Relaxed structures from a DFT study of N on C's site at the C core of the basal 30° Shockley partial in SiC (P63mc)

They can include metastable forms and reference structures, such as a clean host or a free molecule. Learned potentials proposed many of the starting structures, and made any amorphous part.

The defect in the dipole's cell (C447NSi448, net moment 1 μB), relaxed in r2SCAN:
896
Lattice="19.1785 -20.1684 -0.681 18.2296 20.1684 0.7312 0 0 12.3107" pbc="T T T"
Si 11.855 0.27 0.046
Si 20.816 -2.199 0.134
C 15.388 -0.331 0.085
C 17.272 -17.957 0.191
Si 20.838 -17.332 0.195
C 20.896 -5.353 0.243
Si 19.105 -4.729 0.23
C 19.05 -2.834 0.159
C 24.431 -2.8 0.186
Si 15.49 -2.219 0.193
Si 26.208 -2.137 0.197
C 15.554 -15.434 0.288
C 20.891 -15.443 0.251
Si 19.117 -14.811 0.262
C 19.145 -12.914 0.295
C 24.505 -12.927 0.319
Si 15.587 -12.289 0.328
Si 20.929 -12.292 0.296
C 15.593 -10.403 0.327
C 20.934 -10.399 0.305
Si 17.37 -9.773 0.304
Si 22.715 -9.762 0.326
C 17.361 -7.879 0.286
C 22.706 -7.861 0.319
Si 15.582 -7.262 0.3
Si 20.918 -7.244 0.285
C 15.56 -5.375 0.272
Si 13.781 -4.756 0.312
Si 24.473 -4.696 0.279
C 13.738 -2.863 0.275
Si 10.249 -2.317 0.337
C 13.807 -12.903 0.367
C 10.257 -10.39 0.428
C 26.289 -10.403 0.386
Si 12.037 -9.774 0.377
C 12.031 -7.89 0.357
Si 10.252 -7.285 0.418
Si 26.285 -7.211 0.393
C 10.245 -5.407 0.421
C 26.281 -5.299 0.359
Si 28.071 -9.767 0.452
C 28.067 -7.855 0.477
Si 8.476 -4.784 0.493
Si 29.896 -4.698 0.543
C 8.478 -2.887 0.527
C 31.674 -5.351 0.596
C 29.941 -2.801 0.604
Si 8.687 0.262 0.614
C 3.221 -2.845 0.661
Si 4.994 -2.225 0.652
Si 31.755 -2.191 0.689
C 5.099 -0.333 0.734
C 31.881 -0.297 0.837
Si 3.332 0.315 0.767
Si 35.423 0.323 0.836
Si 30.144 0.345 0.911
C 3.432 2.199 0.87
Si 7.053 2.792 0.937
C 8.845 2.112 0.98
C 30.203 2.243 1.026
Si 33.742 2.845 0.962
C 7.092 4.684 0.998
Si 5.305 5.339 0.969
Si 7.113 7.861 1.045
Si 28.481 2.971 1.143
Si 10.699 5.298 1.124
Si 32.02 5.374 1.072
C 10.691 7.212 1.127
C 28.491 4.828 1.164
Si 26.711 5.42 1.241
C 26.709 7.298 1.232
Si 12.473 7.853 1.207
Si 28.489 7.904 1.174
C 12.465 9.753 1.216
Si 24.926 10.399 1.227
C 24.928 12.283 1.222
Si 12.473 12.923 1.248
C 24.997 2.253 1.316
C 12.497 4.684 1.258
C 23.182 4.753 1.322
Si 16.077 5.349 1.327
Si 21.404 5.372 1.342
C 16.053 7.245 1.284
C 21.384 7.264 1.309
Si 17.828 7.875 1.304
Si 23.154 7.896 1.284
C 17.818 9.764 1.291
C 23.15 9.777 1.265
Si 14.249 10.39 1.261
Si 19.596 10.398 1.291
C 14.254 12.29 1.281
C 19.603 12.292 1.297
Si 17.827 12.915 1.306
Si 23.157 12.908 1.267
C 17.853 14.804 1.337
C 23.174 14.795 1.297
Si 16.081 15.438 1.337
Si 21.407 15.43 1.334
Si 25.073 0.352 1.438
C 14.337 2.189 1.42
C 19.704 2.215 1.428
Si 12.523 2.789 1.354
Si 17.916 2.837 1.426
Si 23.223 2.864 1.372
C 17.865 4.725 1.358
C 16.134 17.333 1.398
Si 17.922 17.965 1.414
C 23.341 -0.297 1.527
Si 19.804 0.32 1.534
C 18.006 19.858 1.492
C 18.055 -0.322 1.574
Si 14.448 0.298 1.598
C 19.934 -17.96 1.718
Si 18.168 -17.329 1.739
C 16.391 -2.846 1.732
C 21.728 -2.822 1.696
Si 18.149 -2.21 1.686
Si 23.5 -2.181 1.69
C 12.653 -0.352 1.689
C 18.218 -15.44 1.795
Si 16.449 -14.807 1.826
Si 21.794 -14.817 1.8
C 21.822 -12.916 1.833
Si 18.255 -12.291 1.838
C 18.261 -10.401 1.842
Si 20.04 -9.768 1.841
C 14.693 -7.88 1.848
C 20.03 -7.872 1.826
Si 18.248 -7.253 1.818
C 18.224 -5.365 1.781
C 23.581 -5.334 1.82
Si 16.441 -4.74 1.793
Si 21.782 -4.718 1.776
C 27.207 -2.721 1.817
Si 12.827 -2.233 1.806
C 16.474 -12.913 1.858
Si 12.926 -12.276 1.916
Si 23.608 -12.293 1.855
C 12.928 -10.397 1.908
C 23.611 -10.396 1.871
Si 14.703 -9.772 1.869
Si 25.394 -9.759 1.916
C 25.388 -7.847 1.921
Si 12.913 -7.267 1.884
Si 23.597 -7.23 1.862
C 12.892 -5.378 1.867
Si 11.113 -4.758 1.944
Si 27.191 -4.654 1.904
C 11.062 -2.829 1.949
Si 9.365 -9.775 1.975
C 9.361 -7.897 1.962
Si 7.589 -7.276 2.021
Si 28.966 -7.223 2.034
C 7.597 -5.395 2.042
C 28.976 -5.318 2.051
Si 5.835 -4.753 2.105
Si 7.656 -2.26 2.119
Si 29.053 -2.158 2.144
Si 32.581 -4.722 2.159
C 5.873 -2.858 2.161
C 32.633 -2.825 2.227
Si 2.346 -2.208 2.213
C 7.819 -0.369 2.171
Si 34.432 -2.2 2.265
C 2.429 -0.315 2.285
Si 0.67 0.321 2.312
Si 6.019 0.297 2.276
Si 27.636 0.55 2.348
C 34.523 -0.306 2.364
Si 32.764 0.331 2.402
C 6.127 2.177 2.439
Si 4.342 2.823 2.429
C 29.275 -0.293 2.455
C 32.846 2.22 2.496
C 4.397 4.714 2.49
Si 9.786 2.731 2.622
Si 31.094 2.861 2.567
C 9.792 4.646 2.626
C 31.126 4.751 2.616
Si 8 5.312 2.562
C 8.011 7.223 2.589
C 27.619 2.369 2.706
Si 29.372 5.417 2.696
C 29.378 7.296 2.705
Si 9.794 7.851 2.656
C 9.788 9.756 2.681
Si 11.57 10.393 2.746
Si 25.852 2.918 2.826
C 25.827 4.791 2.799
Si 13.395 5.33 2.8
Si 24.055 5.396 2.845
C 13.376 7.23 2.762
C 18.721 7.254 2.85
C 24.043 7.282 2.821
Si 15.155 7.866 2.811
Si 20.494 7.883 2.846
Si 25.818 7.903 2.778
C 15.144 9.758 2.806
C 20.486 9.77 2.829
C 25.815 9.778 2.758
Si 16.926 10.394 2.828
Si 22.262 10.402 2.808
C 11.57 12.3 2.772
C 16.932 12.29 2.841
C 22.268 12.292 2.809
Si 15.152 12.915 2.829
Si 20.494 12.914 2.837
C 11.606 2.137 2.894
C 22.355 2.23 2.93
Si 15.237 2.824 2.949
C 15.19 4.713 2.866
C 20.526 4.736 2.893
Si 18.745 5.36 2.889
C 15.179 14.807 2.861
C 20.517 14.801 2.867
Si 18.748 15.435 2.885
C 18.796 17.329 2.942
C 26.054 -0.247 2.991
Si 22.444 0.335 3.047
C 17.035 2.205 2.974
Si 20.575 2.847 2.952
C 15.399 -0.334 3.13
C 20.697 -0.312 3.093
Si 17.147 0.31 3.088
C 19.048 -2.834 3.24
Si 20.813 -2.199 3.214
C 17.272 -17.957 3.268
Si 20.837 -17.331 3.269
C 20.89 -15.441 3.328
Si 19.116 -14.81 3.34
C 15.561 -5.376 3.347
C 20.895 -5.353 3.322
Si 19.104 -4.729 3.309
C 13.739 -2.867 3.332
C 24.447 -2.787 3.262
Si 15.49 -2.222 3.258
Si 26.236 -2.117 3.281
Si 11.787 0.257 3.292
C 15.554 -15.434 3.364
C 13.808 -12.903 3.444
C 19.144 -12.913 3.372
C 24.502 -12.922 3.397
Si 15.588 -12.289 3.404
Si 20.928 -12.29 3.373
C 15.593 -10.403 3.402
C 20.933 -10.398 3.383
Si 17.37 -9.773 3.381
Si 22.715 -9.763 3.404
C 12.032 -7.892 3.434
C 17.361 -7.879 3.362
C 22.705 -7.862 3.397
Si 15.583 -7.262 3.377
Si 20.918 -7.244 3.363
C 26.283 -5.299 3.435
Si 13.782 -4.758 3.384
Si 24.479 -4.689 3.356
C 10.256 -10.388 3.506
C 26.289 -10.402 3.464
Si 12.037 -9.775 3.453
Si 28.072 -9.767 3.53
Si 10.253 -7.287 3.486
Si 26.286 -7.211 3.47
C 10.246 -5.414 3.492
C 28.067 -7.855 3.554
Si 8.476 -4.79 3.584
Si 29.894 -4.699 3.626
C 8.472 -2.914 3.642
Si 10.227 -2.314 3.597
C 31.673 -5.351 3.674
C 3.219 -2.845 3.734
C 29.937 -2.803 3.694
Si 4.995 -2.22 3.718
Si 31.75 -2.186 3.774
C 5.083 -0.327 3.786
Si 3.328 0.317 3.831
Si 8.596 0.27 3.834
C 31.862 -0.293 3.933
Si 35.426 0.323 3.913
C 3.429 2.202 3.945
Si 30.104 0.353 4.006
Si 7.035 2.81 4.021
Si 33.742 2.846 4.039
Si 5.301 5.345 4.045
C 8.811 2.14 4.081
C 30.205 2.241 4.11
C 7.083 4.698 4.076
Si 32.021 5.374 4.149
Si 7.112 7.862 4.122
C 10.215 -0.506 4.156
Si 28.476 2.927 4.23
C 28.486 4.803 4.246
Si 10.7 5.3 4.199
C 10.692 7.212 4.204
C 12.503 4.689 4.33
Si 26.713 5.414 4.32
C 26.71 7.295 4.31
Si 12.474 7.853 4.285
Si 28.488 7.906 4.252
C 12.466 9.753 4.294
C 23.15 9.777 4.342
Si 14.249 10.39 4.339
Si 24.927 10.4 4.304
C 24.929 12.284 4.298
Si 12.472 12.923 4.325
Si 23.158 12.908 4.344
C 24.997 2.262 4.39
Si 12.537 2.799 4.424
Si 23.223 2.865 4.447
C 17.863 4.724 4.436
C 23.181 4.754 4.399
Si 16.075 5.348 4.405
Si 21.404 5.372 4.419
C 16.052 7.244 4.362
C 21.384 7.265 4.387
Si 17.828 7.875 4.382
Si 23.154 7.896 4.361
C 17.818 9.764 4.369
Si 19.596 10.398 4.369
C 14.254 12.29 4.358
C 19.604 12.292 4.375
Si 17.827 12.914 4.384
C 17.853 14.804 4.415
C 23.173 14.792 4.371
Si 16.081 15.438 4.415
Si 21.408 15.431 4.41
Si 25.112 0.37 4.498
C 14.355 2.191 4.493
C 19.701 2.215 4.507
Si 17.913 2.835 4.505
C 16.134 17.333 4.475
Si 17.923 17.965 4.492
C 23.361 -0.289 4.587
Si 19.795 0.319 4.614
C 18.008 19.858 4.571
C 12.844 -0.367 4.748
C 18.038 -0.32 4.655
Si 14.534 0.298 4.661
C 19.935 -17.96 4.796
Si 18.168 -17.329 4.817
C 16.38 -2.842 4.811
C 21.732 -2.82 4.771
Si 18.141 -2.209 4.765
Si 23.505 -2.174 4.762
C 18.218 -15.439 4.873
Si 16.448 -14.807 4.904
Si 21.79 -14.811 4.878
C 16.473 -12.912 4.936
C 21.82 -12.913 4.911
Si 18.254 -12.291 4.916
Si 23.607 -12.292 4.933
C 18.26 -10.401 4.92
C 23.611 -10.395 4.95
Si 14.708 -9.778 4.946
Si 20.039 -9.768 4.918
C 14.705 -7.893 4.926
C 20.029 -7.871 4.904
Si 18.246 -7.253 4.896
Si 23.598 -7.23 4.938
C 12.926 -5.418 4.944
C 18.221 -5.364 4.859
C 23.582 -5.334 4.895
Si 16.435 -4.738 4.872
Si 21.784 -4.716 4.853
C 27.198 -2.731 4.898
Si 12.872 -2.26 4.88
Si 12.926 -12.275 4.993
C 12.929 -10.396 4.985
Si 25.395 -9.759 4.993
C 9.364 -7.89 5.04
C 25.389 -7.846 4.998
Si 12.93 -7.287 4.961
Si 11.154 -4.838 5.017
Si 27.189 -4.657 4.983
C 11.164 -3.007 5.019
Si 9.366 -9.771 5.053
Si 7.588 -7.278 5.1
Si 28.965 -7.225 5.112
C 7.589 -5.404 5.123
C 28.974 -5.321 5.13
Si 5.826 -4.757 5.181
Si 32.583 -4.723 5.236
C 5.842 -2.87 5.239
Si 7.598 -2.249 5.195
Si 29.023 -2.147 5.223
C 32.638 -2.828 5.303
Si 2.352 -2.208 5.29
Si 34.435 -2.2 5.341
C 7.612 -0.356 5.288
C 2.439 -0.314 5.366
C 34.531 -0.306 5.439
Si 0.675 0.321 5.39
Si 5.925 0.31 5.362
C 29.162 -0.262 5.516
Si 32.776 0.332 5.471
C 6.101 2.19 5.52
Si 4.331 2.834 5.506
C 32.85 2.221 5.574
Si 31.098 2.863 5.641
C 4.39 4.722 5.567
Si 8.002 5.312 5.637
Si 9.799 2.744 5.685
C 9.797 4.653 5.704
C 31.128 4.752 5.693
C 8.01 7.223 5.667
Si 9.794 7.849 5.734
C 27.591 2.373 5.78
Si 29.373 5.42 5.765
C 13.374 7.228 5.841
C 29.378 7.297 5.779
C 9.788 9.755 5.759
C 25.816 9.78 5.836
Si 11.57 10.393 5.824
C 11.57 12.3 5.85
C 10.241 -0.515 5.898
Si 25.837 2.928 5.9
C 15.188 4.712 5.948
C 25.822 4.798 5.878
Si 13.392 5.326 5.881
Si 24.051 5.4 5.923
C 18.721 7.254 5.927
C 24.042 7.285 5.898
Si 15.154 7.865 5.889
Si 20.494 7.883 5.923
Si 25.818 7.904 5.854
C 15.144 9.758 5.884
C 20.486 9.77 5.906
Si 16.925 10.393 5.906
Si 22.262 10.402 5.886
C 16.932 12.29 5.918
C 22.268 12.291 5.887
Si 15.153 12.915 5.907
Si 20.495 12.914 5.915
C 15.18 14.806 5.938
C 20.518 14.801 5.945
C 25.947 -0.285 6.047
C 11.636 2.155 5.952
C 22.358 2.23 6.007
Si 15.234 2.823 6.029
Si 20.577 2.846 6.029
C 20.528 4.735 5.97
Si 18.746 5.36 5.967
Si 18.749 15.436 5.963
C 18.799 17.33 6.021
Si 22.456 0.335 6.114
Si 27.59 0.554 6.142
C 17.032 2.206 6.057
C 15.391 -0.33 6.242
C 20.705 -0.311 6.166
Si 11.866 0.267 6.198
Si 17.143 0.311 6.186
C 17.272 -17.957 6.347
Si 20.835 -17.33 6.349
C 19.049 -2.833 6.315
C 24.431 -2.8 6.341
Si 15.49 -2.219 6.349
Si 20.816 -2.199 6.289
C 15.554 -15.434 6.443
C 20.889 -15.441 6.406
Si 19.115 -14.809 6.417
C 17.361 -7.879 6.441
Si 20.918 -7.244 6.441
C 15.561 -5.375 6.428
C 20.896 -5.353 6.399
Si 19.104 -4.729 6.386
Si 24.473 -4.696 6.435
C 13.739 -2.863 6.431
Si 26.208 -2.137 6.353
C 13.807 -12.903 6.522
C 19.143 -12.913 6.45
C 24.504 -12.925 6.474
Si 15.587 -12.289 6.484
Si 20.928 -12.29 6.451
C 15.593 -10.403 6.483
C 20.933 -10.397 6.461
C 26.289 -10.402 6.542
Si 12.037 -9.775 6.532
Si 17.37 -9.773 6.46
Si 22.715 -9.762 6.481
C 12.032 -7.892 6.512
C 22.706 -7.86 6.474
Si 15.582 -7.262 6.455
Si 26.285 -7.211 6.548
C 26.28 -5.299 6.515
Si 13.781 -4.756 6.467
Si 10.248 -2.316 6.49
C 10.257 -10.39 6.583
Si 28.071 -9.767 6.607
C 28.067 -7.855 6.633
Si 10.253 -7.286 6.572
C 10.248 -5.412 6.576
Si 8.478 -4.785 6.648
Si 29.896 -4.698 6.699
C 8.484 -2.904 6.688
Si 8.666 0.254 6.742
C 31.674 -5.351 6.751
C 3.219 -2.845 6.817
C 29.941 -2.801 6.759
Si 4.993 -2.221 6.799
Si 31.755 -2.191 6.845
C 5.074 -0.328 6.898
Si 3.324 0.317 6.926
C 31.882 -0.297 6.992
Si 35.424 0.323 6.992
C 3.426 2.203 7.025
Si 30.144 0.345 7.066
C 8.846 2.114 7.142
Si 7.048 2.793 7.085
Si 33.742 2.846 7.117
Si 5.303 5.341 7.121
C 30.203 2.243 7.182
C 7.09 4.687 7.152
Si 32.02 5.374 7.227
Si 7.113 7.862 7.2
Si 28.481 2.971 7.298
C 28.491 4.828 7.32
Si 10.697 5.295 7.28
C 10.69 7.209 7.284
Si 28.489 7.903 7.329
C 12.496 4.683 7.415
Si 26.711 5.42 7.397
C 16.053 7.245 7.439
C 26.709 7.298 7.388
Si 12.472 7.852 7.363
Si 23.154 7.896 7.44
C 12.465 9.753 7.372
C 17.818 9.764 7.447
C 23.15 9.777 7.421
Si 14.249 10.389 7.416
Si 19.596 10.398 7.446
Si 24.926 10.399 7.383
C 14.254 12.29 7.436
C 24.928 12.282 7.378
Si 12.473 12.923 7.403
Si 23.157 12.907 7.423
C 24.997 2.253 7.472
Si 12.522 2.787 7.507
Si 23.223 2.864 7.527
C 17.865 4.725 7.513
C 23.182 4.753 7.478
Si 16.077 5.349 7.483
Si 21.404 5.372 7.498
C 21.384 7.264 7.464
Si 17.828 7.875 7.459
C 19.604 12.292 7.453
Si 17.827 12.915 7.462
C 17.853 14.804 7.493
C 23.173 14.791 7.453
Si 16.081 15.439 7.493
Si 21.408 15.43 7.489
Si 25.073 0.352 7.593
C 14.337 2.189 7.577
C 19.704 2.215 7.583
Si 17.916 2.837 7.582
C 16.134 17.334 7.554
Si 17.923 17.965 7.57
C 18.007 19.859 7.65
C 18.055 -0.322 7.731
C 23.341 -0.297 7.682
Si 19.805 0.32 7.69
Si 18.149 -2.21 7.842
Si 23.5 -2.181 7.845
C 12.657 -0.352 7.848
Si 14.45 0.299 7.755
C 19.934 -17.96 7.875
Si 18.168 -17.329 7.895
C 18.224 -5.364 7.937
Si 16.441 -4.74 7.949
Si 21.781 -4.718 7.932
C 16.391 -2.846 7.888
C 21.728 -2.822 7.851
C 18.218 -15.44 7.951
Si 16.449 -14.807 7.982
Si 21.793 -14.816 7.954
C 16.474 -12.913 8.014
C 21.822 -12.916 7.988
Si 18.255 -12.291 7.994
Si 23.608 -12.294 8.01
C 18.261 -10.401 7.998
C 23.611 -10.396 8.027
Si 14.703 -9.772 8.024
Si 20.04 -9.768 7.996
C 14.694 -7.88 8.003
C 20.03 -7.872 7.982
Si 12.913 -7.267 8.039
Si 18.248 -7.253 7.973
Si 23.597 -7.23 8.018
C 12.892 -5.379 8.023
C 23.581 -5.334 7.976
C 27.207 -2.721 7.972
Si 12.828 -2.234 7.962
Si 12.926 -12.276 8.072
C 12.928 -10.397 8.063
Si 9.365 -9.775 8.131
Si 25.394 -9.759 8.071
C 9.361 -7.897 8.117
C 25.388 -7.847 8.076
Si 11.114 -4.759 8.097
Si 27.191 -4.654 8.06
C 11.063 -2.831 8.105
Si 7.589 -7.277 8.176
Si 28.966 -7.223 8.189
C 7.597 -5.397 8.199
C 28.976 -5.318 8.206
Si 5.835 -4.753 8.256
Si 32.581 -4.722 8.314
C 5.874 -2.857 8.313
Si 7.656 -2.261 8.262
Si 29.053 -2.158 8.299
C 32.633 -2.825 8.382
Si 2.347 -2.208 8.367
Si 34.432 -2.2 8.42
C 7.816 -0.368 8.361
C 2.43 -0.315 8.448
Si 6.018 0.298 8.418
C 34.523 -0.306 8.52
Si 0.671 0.321 8.471
Si 27.636 0.55 8.503
C 29.275 -0.293 8.61
Si 32.764 0.331 8.557
C 6.124 2.178 8.593
Si 4.34 2.824 8.58
C 4.396 4.714 8.644
C 32.846 2.22 8.652
Si 31.094 2.861 8.723
Si 7.998 5.311 8.715
C 8.01 7.221 8.745
Si 9.777 2.722 8.771
C 9.788 4.639 8.785
C 31.126 4.751 8.772
Si 9.793 7.85 8.811
C 9.788 9.755 8.836
C 27.619 2.369 8.861
Si 29.372 5.417 8.851
C 13.376 7.23 8.917
C 29.378 7.296 8.86
Si 25.818 7.903 8.933
C 25.815 9.778 8.914
Si 11.57 10.393 8.901
C 11.57 12.3 8.927
Si 25.852 2.918 8.981
C 15.19 4.712 9.022
C 20.527 4.736 9.049
C 25.827 4.791 8.954
Si 13.395 5.329 8.955
Si 18.745 5.36 9.045
Si 24.055 5.396 9
C 18.721 7.254 9.005
C 24.043 7.282 8.976
Si 15.155 7.866 8.966
Si 20.494 7.883 9.001
C 15.144 9.758 8.961
C 20.486 9.77 8.984
Si 16.925 10.394 8.983
Si 22.262 10.402 8.964
C 16.932 12.29 8.996
C 22.268 12.291 8.965
Si 15.152 12.915 8.985
Si 20.494 12.914 8.993
C 15.179 14.807 9.016
C 20.517 14.801 9.023
Si 18.748 15.435 9.041
C 26.054 -0.247 9.146
C 11.6 2.134 9.05
C 17.034 2.205 9.13
C 22.355 2.23 9.086
Si 15.237 2.824 9.104
Si 20.576 2.847 9.108
C 18.797 17.329 9.099
C 20.697 -0.312 9.248
Si 17.146 0.31 9.244
Si 22.445 0.335 9.202
C 15.397 -0.335 9.288
C 17.272 -17.957 9.424
Si 20.839 -17.333 9.425
C 19.048 -2.834 9.395
C 24.448 -2.787 9.418
Si 15.49 -2.223 9.414
Si 20.814 -2.199 9.369
Si 26.236 -2.117 9.436
Si 11.788 0.258 9.445
C 15.555 -15.434 9.52
C 20.892 -15.443 9.484
Si 19.117 -14.811 9.496
C 19.145 -12.914 9.528
Si 20.929 -12.292 9.529
C 20.933 -10.399 9.538
Si 17.37 -9.773 9.537
C 17.361 -7.879 9.518
Si 15.583 -7.262 9.532
Si 20.918 -7.245 9.519
C 15.561 -5.376 9.502
C 20.895 -5.353 9.478
Si 13.782 -4.758 9.539
Si 19.104 -4.729 9.464
Si 24.479 -4.689 9.512
C 13.739 -2.866 9.488
C 13.808 -12.903 9.6
C 24.502 -12.925 9.552
Si 15.588 -12.289 9.56
C 15.593 -10.403 9.557
C 26.289 -10.403 9.619
Si 12.037 -9.775 9.608
Si 22.715 -9.763 9.559
C 12.031 -7.89 9.59
C 22.705 -7.862 9.552
Si 10.252 -7.287 9.641
Si 26.285 -7.211 9.625
C 10.245 -5.411 9.647
C 26.283 -5.299 9.59
C 10.256 -10.388 9.662
Si 28.071 -9.767 9.685
C 28.067 -7.855 9.71
Si 8.473 -4.793 9.738
Si 10.232 -2.321 9.749
C 31.673 -5.351 9.83
Si 29.894 -4.699 9.781
C 8.469 -2.904 9.799
C 29.936 -2.803 9.849
C 3.222 -2.844 9.89
Si 4.996 -2.223 9.863
Si 31.749 -2.186 9.929
C 5.11 -0.33 9.95
Si 3.335 0.315 9.99
Si 8.601 0.267 9.974
C 31.861 -0.293 10.088
Si 35.425 0.323 10.07
C 3.434 2.199 10.101
Si 30.103 0.353 10.161
C 8.799 2.119 10.247
Si 7.031 2.81 10.169
Si 33.742 2.846 10.195
C 7.084 4.694 10.232
Si 5.301 5.342 10.199
C 10.197 -0.513 10.32
C 30.205 2.241 10.266
Si 32.021 5.374 10.304
Si 7.112 7.861 10.278
Si 28.475 2.927 10.385
C 28.486 4.803 10.401
Si 10.699 5.298 10.353
C 10.691 7.211 10.359
Si 12.473 7.852 10.44
Si 28.488 7.906 10.407
C 12.465 9.753 10.449
C 24.997 2.262 10.546
C 12.502 4.688 10.485
Si 26.713 5.414 10.475
C 16.052 7.244 10.517
C 21.384 7.265 10.542
C 26.71 7.295 10.465
Si 17.828 7.875 10.537
Si 23.154 7.896 10.517
C 17.818 9.764 10.525
C 23.15 9.777 10.498
Si 14.249 10.39 10.494
Si 19.596 10.398 10.524
Si 24.926 10.399 10.46
C 14.253 12.29 10.514
C 19.603 12.292 10.531
C 24.929 12.284 10.454
Si 12.472 12.923 10.481
Si 17.827 12.914 10.54
Si 23.158 12.908 10.499
C 23.174 14.795 10.527
C 14.352 2.19 10.648
Si 12.535 2.798 10.579
Si 23.224 2.866 10.602
C 17.863 4.724 10.591
C 23.181 4.754 10.555
Si 16.076 5.348 10.561
Si 21.404 5.372 10.575
C 17.853 14.804 10.571
Si 16.081 15.438 10.57
Si 21.407 15.43 10.565
C 16.134 17.333 10.631
Si 17.923 17.965 10.648
C 23.362 -0.289 10.743
Si 25.112 0.37 10.653
C 19.701 2.215 10.662
Si 17.914 2.835 10.66
C 18.007 19.858 10.728
C 18.038 -0.321 10.81
Si 14.528 0.297 10.817
Si 19.795 0.319 10.77
C 21.733 -2.82 10.926
Si 18.142 -2.209 10.92
Si 23.505 -2.174 10.918
C 12.831 -0.367 10.906
C 19.937 -17.961 10.952
Si 18.169 -17.33 10.972
C 18.219 -15.44 11.029
Si 21.793 -14.816 11.034
C 18.221 -5.364 11.015
C 23.582 -5.334 11.05
Si 16.436 -4.738 11.027
Si 21.784 -4.716 11.008
C 16.38 -2.843 10.967
Si 12.873 -2.261 11.036
Si 16.449 -14.807 11.06
C 16.473 -12.912 11.091
C 21.823 -12.917 11.066
Si 12.926 -12.275 11.148
Si 18.255 -12.291 11.071
Si 23.609 -12.294 11.089
C 12.928 -10.395 11.141
C 18.26 -10.402 11.075
C 23.611 -10.396 11.105
Si 14.708 -9.778 11.102
Si 20.039 -9.769 11.074
Si 25.395 -9.759 11.149
C 14.704 -7.893 11.081
C 20.029 -7.872 11.059
Si 12.93 -7.287 11.117
Si 18.246 -7.253 11.051
Si 23.598 -7.23 11.094
C 12.925 -5.417 11.1
Si 27.189 -4.657 11.138
C 27.198 -2.731 11.053
Si 9.366 -9.771 11.209
C 9.364 -7.888 11.196
C 25.389 -7.847 11.154
Si 11.153 -4.837 11.174
C 11.162 -3.004 11.176
Si 7.587 -7.28 11.255
Si 28.965 -7.225 11.267
C 7.588 -5.401 11.279
C 28.974 -5.321 11.285
Si 5.827 -4.759 11.336
Si 7.599 -2.281 11.344
Si 32.583 -4.723 11.391
C 5.847 -2.855 11.394
Si 2.353 -2.208 11.445
Si 29.023 -2.147 11.379
N 7.613 -0.368 11.434
C 32.638 -2.828 11.458
Si 34.434 -2.2 11.497
C 2.445 -0.315 11.521
Si 0.677 0.32 11.546
Si 5.928 0.303 11.518
C 34.53 -0.306 11.594
Si 32.776 0.332 11.626
C 29.162 -0.262 11.672
C 6.123 2.165 11.674
C 32.85 2.221 11.729
Si 4.336 2.822 11.661
C 4.398 4.711 11.723
Si 9.8 2.747 11.842
Si 31.098 2.863 11.797
C 31.128 4.752 11.848
Si 8.002 5.31 11.793
C 8.01 7.221 11.822
C 27.591 2.373 11.935
C 9.796 4.652 11.858
Si 29.373 5.42 11.92
C 29.378 7.297 11.934
Si 9.794 7.849 11.889
C 9.788 9.755 11.914
C 10.214 -0.509 12.04
C 25.822 4.798 12.034
Si 13.393 5.326 12.036
C 13.374 7.228 11.995
Si 15.154 7.865 12.044
Si 25.818 7.904 12.01
C 15.144 9.758 12.039
C 25.816 9.781 11.991
Si 11.57 10.393 11.979
Si 22.262 10.402 12.041
C 11.57 12.3 12.005
C 22.268 12.292 12.042
C 11.632 2.155 12.109
Si 25.837 2.928 12.056
C 15.188 4.712 12.102
C 20.528 4.735 12.126
Si 18.746 5.36 12.122
Si 24.051 5.4 12.078
C 18.722 7.254 12.083
C 24.042 7.285 12.054
Si 20.494 7.884 12.079
C 20.486 9.77 12.062
Si 16.925 10.393 12.061
C 16.932 12.29 12.074
Si 15.153 12.915 12.062
Si 20.494 12.914 12.07
C 15.18 14.806 12.094
C 20.518 14.802 12.1
Si 18.749 15.436 12.118
C 25.947 -0.285 12.202
C 17.032 2.206 12.212
C 22.358 2.23 12.163
Si 15.233 2.823 12.184
Si 20.577 2.846 12.185
C 18.8 17.33 12.176
C 20.705 -0.311 12.321
Si 17.142 0.311 12.341
Si 22.456 0.335 12.269
Si 27.59 0.554 12.298
